Relaxed structures: Fm-3m Rb2S(110) on Pnma CsPbBr3(010)

3 cells of Rb2S(110) on 2 of CsPbBr3(010), with [001] along [001]; the film is strained by +3.0% and +2.9% in the plane and −2.4% along its normal. The learned potential PET-MAD placed the film on the substrate, for up to three pairs of terminations. DFT then relaxed up to 6 Å on each side of the interface, with the rest of the substrate held and the rest of the film rigid, and the same atoms of each slab alone.

The interface (48 Br, 16 Cs, 16 Pb, 42 Rb and 21 S atoms), relaxed in r2SCAN+rVV10:
143
Lattice="7.9385 0 0 0 16.858 0 0 0 53.76" pbc="T T F"
Br 0.334 0.029 7.037
Br 3.622 4.257 7.042
Br 0.334 8.458 7.037
Br 3.622 12.686 7.042
Cs 7.91 3.66 7.324
Cs 4.011 7.874 7.324
Cs 7.91 12.089 7.324
Cs 4.011 16.303 7.324
Br 5.485 1.664 9.643
Br 6.424 5.88 9.646
Br 5.485 10.093 9.643
Br 6.424 14.309 9.646
Pb 3.96 4.213 9.964
Pb 0.011 8.424 9.96
Pb 3.96 12.642 9.964
Pb 0.011 16.853 9.96
Br 1.503 2.573 10.434
Br 2.468 6.785 10.433
Br 1.503 11.002 10.434
Br 2.468 15.214 10.433
Cs 3.791 0.582 12.996
Br 4.482 4.184 12.996
Cs 0.179 4.796 12.996
Br 7.426 8.398 12.996
Cs 3.791 9.011 12.996
Br 4.482 12.613 12.996
Cs 0.179 13.225 12.996
Br 7.426 16.827 12.996
Br 1.507 2.561 15.527
Br 2.463 6.776 15.527
Br 1.507 10.99 15.527
Br 2.463 15.204 15.527
Pb 0 0 15.935
Pb 3.969 4.215 15.935
Pb 0 8.429 15.935
Pb 3.969 12.643 15.935
Br 5.476 1.653 16.343
Br 6.432 5.868 16.343
Br 5.476 10.083 16.343
Br 6.432 14.297 16.343
Br 0.513 0.031 18.874
Cs 7.76 3.633 18.874
Br 3.457 4.245 18.874
Cs 4.148 7.847 18.874
Br 0.513 8.46 18.874
Cs 7.76 12.062 18.874
Br 3.457 12.674 18.874
Cs 4.148 16.276 18.874
Br 5.476 1.653 21.405
Br 6.432 5.868 21.405
Br 5.476 10.083 21.405
Br 6.432 14.297 21.405
Pb 0 0 21.813
Pb 3.969 4.215 21.813
Pb 0 8.429 21.813
Pb 3.969 12.643 21.813
Br 1.507 2.561 22.221
Br 2.463 6.776 22.221
Br 1.507 10.99 22.221
Br 2.463 15.204 22.221
Cs 3.505 9.147 24.507
Cs 3.93 0.561 24.634
Cs 0.199 13.439 24.635
Br 4.367 4.172 24.712
Cs 7.907 4.284 24.719
Br 6.857 8.046 24.73
Br 4.516 12.598 24.727
Br 7.67 0.193 24.829
Br 1.652 6.664 26.757
Br 1.247 10.825 26.911
Pb 7.528 8.527 27.362
Br 2.82 14.593 27.765
Br 2.731 3.11 27.887
Br 4.457 8.844 27.882
Pb 3.803 11.774 28.435
Pb 3.939 5.912 28.465
Pb 1.782 0.428 28.608
Br 7.009 0.486 29.911
Br 6.83 6.254 29.863
Br 6.638 11.635 29.875
Rb 4.939 3.054 30.629
Rb 0.778 14.227 30.593
Rb 4.947 14.706 30.583
Rb 0.815 3.556 30.656
Rb 0.948 8.986 30.692
S 2.955 6.138 30.819
S 2.887 11.684 30.836
S 2.877 0.429 30.901
Rb 4.912 8.914 31.1
Rb 0.767 0.469 33.343
Rb 5.085 11.787 33.34
Rb 5.025 0.463 33.42
S 6.894 3.3 33.405
Rb 0.87 6.111 33.399
Rb 5.1 6.051 33.369
Rb 0.85 11.734 33.437
S 6.897 14.524 33.405
S 7.016 8.913 33.49
S 2.975 0.478 36.034
Rb 1.018 3.292 36.033
Rb 4.928 3.293 36.033
S 2.975 6.097 36.034
Rb 1.018 8.912 36.033
Rb 4.928 8.912 36.033
S 2.975 11.716 36.034
Rb 1.018 14.531 36.033
Rb 4.928 14.531 36.033
Rb 0.959 0.483 38.695
Rb 4.987 0.482 38.695
S 6.944 3.287 38.697
Rb 0.959 6.102 38.695
Rb 4.987 6.102 38.695
S 6.944 8.907 38.697
Rb 0.959 11.722 38.695
Rb 4.987 11.721 38.695
S 6.944 14.526 38.697
S 2.975 0.478 41.359
Rb 1.018 3.292 41.357
Rb 4.928 3.293 41.357
S 2.975 6.097 41.359
Rb 1.018 8.912 41.357
Rb 4.928 8.912 41.357
S 2.975 11.716 41.359
Rb 1.018 14.531 41.357
Rb 4.928 14.531 41.357
Rb 0.921 0.483 43.961
Rb 5.023 0.484 43.968
Rb 0.921 6.102 43.961
Rb 5.023 6.103 43.968
Rb 0.921 11.721 43.961
Rb 5.023 11.723 43.968
S 6.936 3.294 44.129
S 6.936 8.914 44.129
S 6.936 14.533 44.129
S 2.964 0.485 46.47
S 2.964 6.105 46.47
S 2.964 11.724 46.47
Rb 1.144 3.298 46.714
Rb 4.784 3.294 46.708
Rb 1.144 8.917 46.714
Rb 4.784 8.913 46.708
Rb 1.144 14.537 46.714
Rb 4.784 14.532 46.708

The strained slab of Fm-3m Rb2S(110) alone (42 Rb and 21 S atoms), relaxed in r2SCAN+rVV10:
63
Lattice="7.9385 0 0 0 16.858 0 0 0 30.24" pbc="T T F"
Rb 1.148 3.283 7.117
Rb 4.792 3.289 7.124
Rb 1.145 8.907 7.133
Rb 4.782 8.907 7.111
Rb 1.137 14.535 7.112
Rb 4.782 14.522 7.117
S 2.967 0.476 7.352
S 2.96 6.095 7.357
S 2.956 11.72 7.357
S 6.936 3.289 9.688
S 6.924 8.913 9.69
S 6.926 14.533 9.694
Rb 0.913 0.471 9.848
Rb 0.899 6.109 9.843
Rb 5.02 6.097 9.845
Rb 5.024 11.727 9.847
Rb 5.035 0.483 9.85
Rb 0.898 11.72 9.851
S 2.964 0.473 12.449
Rb 1.007 3.288 12.448
Rb 4.917 3.288 12.448
S 2.964 6.093 12.449
Rb 1.007 8.907 12.448
Rb 4.917 8.908 12.448
S 2.964 11.712 12.449
Rb 1.007 14.526 12.448
Rb 4.917 14.527 12.448
Rb 0.948 0.479 15.11
Rb 4.976 0.478 15.11
S 6.933 3.283 15.111
Rb 0.948 6.098 15.11
Rb 4.976 6.098 15.11
S 6.933 8.902 15.111
Rb 0.948 11.717 15.11
Rb 4.976 11.717 15.11
S 6.933 14.522 15.111
S 2.964 0.473 17.774
Rb 1.007 3.288 17.772
Rb 4.917 3.288 17.772
S 2.964 6.093 17.774
Rb 1.007 8.907 17.772
Rb 4.917 8.908 17.772
S 2.964 11.712 17.774
Rb 1.007 14.526 17.772
Rb 4.917 14.527 17.772
Rb 0.91 0.478 20.376
Rb 5.012 0.479 20.383
Rb 0.91 6.098 20.376
Rb 5.012 6.099 20.383
Rb 0.91 11.717 20.376
Rb 5.012 11.718 20.383
S 6.925 3.29 20.544
S 6.925 8.909 20.544
S 6.925 14.529 20.544
S 2.953 0.481 22.885
S 2.953 6.1 22.885
S 2.953 11.72 22.885
Rb 1.133 3.294 23.129
Rb 4.773 3.289 23.123
Rb 1.133 8.913 23.129
Rb 4.773 8.909 23.123
Rb 1.133 14.532 23.129
Rb 4.773 14.528 23.123

The interface (48 Br, 16 Cs, 16 Pb, 42 Rb and 21 S atoms), relaxed in r2SCAN+rVV10:
143
Lattice="7.9385 0 0 0 16.858 0 0 0 53.76" pbc="T T F"
Br 1.505 2.503 7.011
Br 2.477 6.724 7.011
Br 1.505 10.932 7.011
Br 2.477 15.153 7.011
Pb 3.928 4.142 7.233
Pb 0.044 8.354 7.234
Pb 3.928 12.571 7.233
Pb 0.044 16.783 7.234
Br 5.606 1.722 7.792
Br 6.309 5.936 7.799
Br 5.606 10.151 7.792
Br 6.309 14.365 7.799
Br 0.515 0.004 10.059
Cs 7.768 3.653 10.11
Br 3.457 4.221 10.063
Cs 4.153 7.87 10.109
Br 0.515 8.433 10.059
Cs 7.768 12.082 10.11
Br 3.457 12.65 10.063
Cs 4.153 16.299 10.109
Br 5.476 1.653 12.656
Br 6.432 5.868 12.656
Br 5.476 10.083 12.656
Br 6.432 14.297 12.656
Pb 0 0 13.064
Pb 3.969 4.215 13.064
Pb 0 8.429 13.064
Pb 3.969 12.643 13.064
Br 1.507 2.561 13.472
Br 2.463 6.776 13.472
Br 1.507 10.99 13.472
Br 2.463 15.204 13.472
Cs 3.791 0.582 16.003
Br 4.482 4.184 16.003
Cs 0.179 4.796 16.003
Br 7.426 8.398 16.003
Cs 3.791 9.011 16.003
Br 4.482 12.613 16.003
Cs 0.179 13.225 16.003
Br 7.426 16.827 16.003
Br 1.507 2.561 18.534
Br 2.463 6.776 18.534
Br 1.507 10.99 18.534
Br 2.463 15.204 18.534
Pb 0 0 18.943
Pb 3.969 4.215 18.943
Pb 0 8.429 18.943
Pb 3.969 12.643 18.943
Br 5.476 1.653 19.351
Br 6.432 5.868 19.351
Br 5.476 10.083 19.351
Br 6.432 14.297 19.351
Br 0.513 0.031 21.882
Cs 7.76 3.633 21.882
Br 3.457 4.245 21.882
Cs 4.148 7.847 21.882
Br 0.513 8.46 21.882
Cs 7.76 12.062 21.882
Br 3.457 12.674 21.882
Cs 4.148 16.276 21.882
Br 5.534 10.214 24.22
Br 6.453 14.314 24.289
Br 5.403 1.599 24.409
Br 6.288 5.958 24.409
Pb 7.86 8.504 24.74
Pb 3.974 4.142 24.885
Br 2.346 6.67 24.921
Br 1.68 10.873 24.949
Pb 4.027 12.765 24.927
Pb 7.813 16.832 25.007
Br 1.355 2.681 25.449
Br 2.372 15.162 25.475
Cs 3.864 8.837 27.093
Cs 0.407 5.474 27.649
Cs 0.219 12.681 27.614
Br 7.382 8.913 27.663
Br 6.847 16.314 27.735
Cs 3.432 0.848 27.756
Br 4.83 4.267 27.811
Br 4.457 12.326 27.851
Rb 3.613 14.668 30.516
Rb 7.551 3.448 30.717
S 1.794 0.914 30.845
Rb 3.42 3.819 30.84
S 1.505 6.5 30.82
Rb 3.331 9.479 30.84
Rb 7.762 15.132 30.796
Rb 7.633 9.328 30.895
S 1.438 12.185 30.909
S 5.548 14.945 33.321
Rb 3.691 0.855 33.43
Rb 7.559 0.875 33.428
S 5.584 3.682 33.36
Rb 3.574 6.509 33.414
Rb 7.436 6.483 33.404
S 5.444 9.329 33.364
Rb 3.543 12.201 33.451
Rb 7.382 12.158 33.452
S 1.552 0.888 36.057
Rb 3.505 3.703 36.056
Rb 7.533 3.702 36.056
S 1.552 6.507 36.057
Rb 3.505 9.322 36.056
Rb 7.533 9.322 36.056
S 1.552 12.126 36.057
Rb 3.505 14.941 36.056
Rb 7.533 14.941 36.056
Rb 3.564 0.892 38.718
Rb 7.475 0.893 38.718
S 5.521 3.697 38.719
Rb 3.564 6.512 38.718
Rb 7.475 6.512 38.718
S 5.521 9.317 38.719
Rb 3.564 12.131 38.718
Rb 7.475 12.132 38.718
S 5.521 14.936 38.719
S 1.552 0.888 41.381
Rb 3.505 3.703 41.38
Rb 7.533 3.702 41.38
S 1.552 6.507 41.381
Rb 3.505 9.322 41.38
Rb 7.533 9.322 41.38
S 1.552 12.126 41.381
Rb 3.505 14.941 41.38
Rb 7.533 14.941 41.38
Rb 3.6 0.894 43.991
Rb 7.437 0.893 43.984
Rb 3.6 6.513 43.991
Rb 7.437 6.512 43.984
Rb 3.6 12.133 43.991
Rb 7.437 12.131 43.984
S 5.513 3.704 44.152
S 5.513 9.324 44.152
S 5.513 14.943 44.152
S 1.542 0.895 46.493
S 1.542 6.515 46.493
S 1.542 12.134 46.493
Rb 3.361 3.704 46.731
Rb 7.66 3.708 46.737
Rb 3.361 9.323 46.731
Rb 7.66 9.327 46.737
Rb 3.361 14.942 46.731
Rb 7.66 14.947 46.737
